Relaxed crystal structures

LaTi2Rh2 (P4/nmm), relaxed in r2SCAN:
{"group": "P4/nmm", "origin": 2, "cell": {"a": 4.379, "c": 10.071}, "sites": [["Ti", "4f", 0.75, 0.25, 0.158], ["Rh", "2c", 0.25, 0.25, 0.9738], ["Rh", "2c", 0.25, 0.25, 0.2878], ["La", "2c", 0.25, 0.25, 0.5867]]}

LaTi2Rh (Cmcm), relaxed in r2SCAN:
{"group": "Cmcm", "cell": {"a": 4.134, "b": 20.171, "c": 4.127}, "sites": [["La", "4c", 0, 0.3125, 0.25], ["Rh", "4c", 0, 0.1238, 0.25], ["Ti", "4c", 0, 0.5462, 0.25], ["Ti", "4c", 0, 0.9536, 0.25]]}

BaTiRh (P4/nmm), relaxed in r2SCAN:
{"group": "P4/nmm", "origin": 2, "cell": {"a": 4.322, "c": 9.708}, "sites": [["Ti", "2a", 0.75, 0.25, 0], ["Rh", "2c", 0.25, 0.25, 0.1311], ["Ba", "2c", 0.25, 0.25, 0.6975]]}

BaTi2Rh2 (I4/mmm), relaxed in r2SCAN:
{"group": "I4/mmm", "cell": {"a": 4.268, "c": 12.134}, "sites": [["Ba", "2a", 0, 0, 0], ["Ti", "4d", 0, 0.5, 0.25], ["Rh", "4e", 0, 0, 0.3606]]}

SrTiRh (P4/nmm), relaxed in r2SCAN:
{"group": "P4/nmm", "origin": 2, "cell": {"a": 4.265, "c": 8.707}, "sites": [["Ti", "2a", 0.75, 0.25, 0], ["Rh", "2c", 0.25, 0.25, 0.1519], ["Sr", "2c", 0.25, 0.25, 0.6763]]}

SrTi6Rh4 (P4/nmm), relaxed in r2SCAN:
{"group": "P4/nmm", "origin": 2, "cell": {"a": 4.283, "c": 21.562}, "sites": [["Rh", "2a", 0.75, 0.25, 0], ["Ti", "2c", 0.25, 0.25, 0.074], ["Ti", "2c", 0.25, 0.25, 0.9258], ["Ti", "4f", 0.75, 0.25, 0.1549], ["Rh", "2c", 0.25, 0.25, 0.2277], ["Rh", "2c", 0.25, 0.25, 0.7672], ["Ti", "4f", 0.75, 0.25, 0.3049], ["Rh", "2c", 0.25, 0.25, 0.3684], ["Sr", "2c", 0.25, 0.25, 0.5638]]}

LaTi6Rh4 (P4/nmm), relaxed in r2SCAN:
{"group": "P4/nmm", "origin": 2, "cell": {"a": 4.321, "c": 20.063}, "sites": [["Rh", "2a", 0.75, 0.25, 0], ["Ti", "2c", 0.25, 0.25, 0.0788], ["Ti", "2c", 0.25, 0.25, 0.9209], ["Ti", "4f", 0.75, 0.25, 0.1653], ["Rh", "2c", 0.25, 0.25, 0.2418], ["Rh", "2c", 0.25, 0.25, 0.752], ["Ti", "4f", 0.75, 0.25, 0.3247], ["Rh", "2c", 0.25, 0.25, 0.3905], ["La", "2c", 0.25, 0.25, 0.5423]]}

LaTi6Rh3 (Cmcm), relaxed in r2SCAN:
{"group": "Cmcm", "cell": {"a": 4.263, "b": 39.388, "c": 4.257}, "sites": [["La", "4c", 0, 0.7164, 0.25], ["Rh", "4c", 0, 0.8119, 0.25], ["Rh", "4c", 0, 0.063, 0.25], ["Rh", "4c", 0, 0.4371, 0.25], ["Ti", "4c", 0, 0.5223, 0.25], ["Ti", "4c", 0, 0.9776, 0.25], ["Ti", "4c", 0, 0.6039, 0.25], ["Ti", "4c", 0, 0.8961, 0.25], ["Ti", "4c", 0, 0.1492, 0.25], ["Ti", "4c", 0, 0.3508, 0.25]]}

YTiRh (P4/nmm), relaxed in r2SCAN:
{"group": "P4/nmm", "origin": 2, "cell": {"a": 4.37, "c": 6.561}, "sites": [["Ti", "2a", 0.75, 0.25, 0], ["Rh", "2c", 0.25, 0.25, 0.1956], ["Y", "2c", 0.25, 0.25, 0.6404]]}

YTi6Rh3 (Cmcm), relaxed in r2SCAN:
{"group": "Cmcm", "cell": {"a": 4.271, "b": 37.61, "c": 4.266}, "sites": [["Y", "4c", 0, 0.7225, 0.25], ["Rh", "4c", 0, 0.8035, 0.25], ["Rh", "4c", 0, 0.0658, 0.25], ["Rh", "4c", 0, 0.4343, 0.25], ["Ti", "4c", 0, 0.5233, 0.25], ["Ti", "4c", 0, 0.9765, 0.25], ["Ti", "4c", 0, 0.6089, 0.25], ["Ti", "4c", 0, 0.8917, 0.25], ["Ti", "4c", 0, 0.1562, 0.25], ["Ti", "4c", 0, 0.3438, 0.25]]}

AcTiRh (P4/nmm), relaxed in r2SCAN:
{"group": "P4/nmm", "origin": 2, "cell": {"a": 4.482, "c": 7.118}, "sites": [["Ti", "2a", 0.75, 0.25, 0], ["Rh", "2c", 0.25, 0.25, 0.1715], ["Ac", "2c", 0.25, 0.25, 0.6385]]}

YTi6Rh3 (Pmma), relaxed in r2SCAN:
{"group": "Pmma", "cell": {"a": 4.268, "b": 4.271, "c": 37.575}, "sites": [["Ti", "2f", 0.25, 0.5, 0.0233], ["Ti", "2e", 0.25, 0, 0.9767], ["Rh", "2e", 0.25, 0, 0.0659], ["Rh", "2f", 0.25, 0.5, 0.9341], ["Ti", "2f", 0.25, 0.5, 0.1085], ["Ti", "2e", 0.25, 0, 0.8915], ["Ti", "2e", 0.25, 0, 0.1553], ["Ti", "2f", 0.25, 0.5, 0.8448], ["Rh", "2f", 0.25, 0.5, 0.1976], ["Rh", "2e", 0.25, 0, 0.8024], ["Ti", "2e", 0.25, 0, 0.2402], ["Ti", "2f", 0.25, 0.5, 0.7592], ["Ti", "2f", 0.25, 0.5, 0.2881], ["Ti", "2e", 0.25, 0, 0.7119], ["Rh", "2e", 0.25, 0, 0.3285], ["Y", "2f", 0.25, 0.5, 0.6457], ["Y", "2e", 0.25, 0, 0.4093], ["Rh", "2f", 0.25, 0.5, 0.5643], ["Ti", "2f", 0.25, 0.5, 0.4757], ["Ti", "2e", 0.25, 0, 0.5239]]}

YTi6Rh3 (P4/nmm), relaxed in r2SCAN:
{"group": "P4/nmm", "origin": 2, "cell": {"a": 4.289, "c": 37.294}, "sites": [["Rh", "2a", 0.75, 0.25, 0], ["Ti", "2c", 0.25, 0.25, 0.0428], ["Ti", "2c", 0.25, 0.25, 0.9572], ["Ti", "4f", 0.75, 0.25, 0.0895], ["Rh", "2c", 0.25, 0.25, 0.1322], ["Rh", "2c", 0.25, 0.25, 0.8678], ["Ti", "4f", 0.75, 0.25, 0.175], ["Ti", "2c", 0.25, 0.25, 0.2218], ["Ti", "2c", 0.25, 0.25, 0.7783], ["Rh", "4f", 0.75, 0.25, 0.2643], ["Ti", "2c", 0.25, 0.25, 0.307], ["Ti", "2c", 0.25, 0.25, 0.6924], ["Ti", "4f", 0.75, 0.25, 0.355], ["Rh", "2c", 0.25, 0.25, 0.3949], ["Y", "2c", 0.25, 0.25, 0.5783], ["Y", "2c", 0.25, 0.25, 0.4746]]}
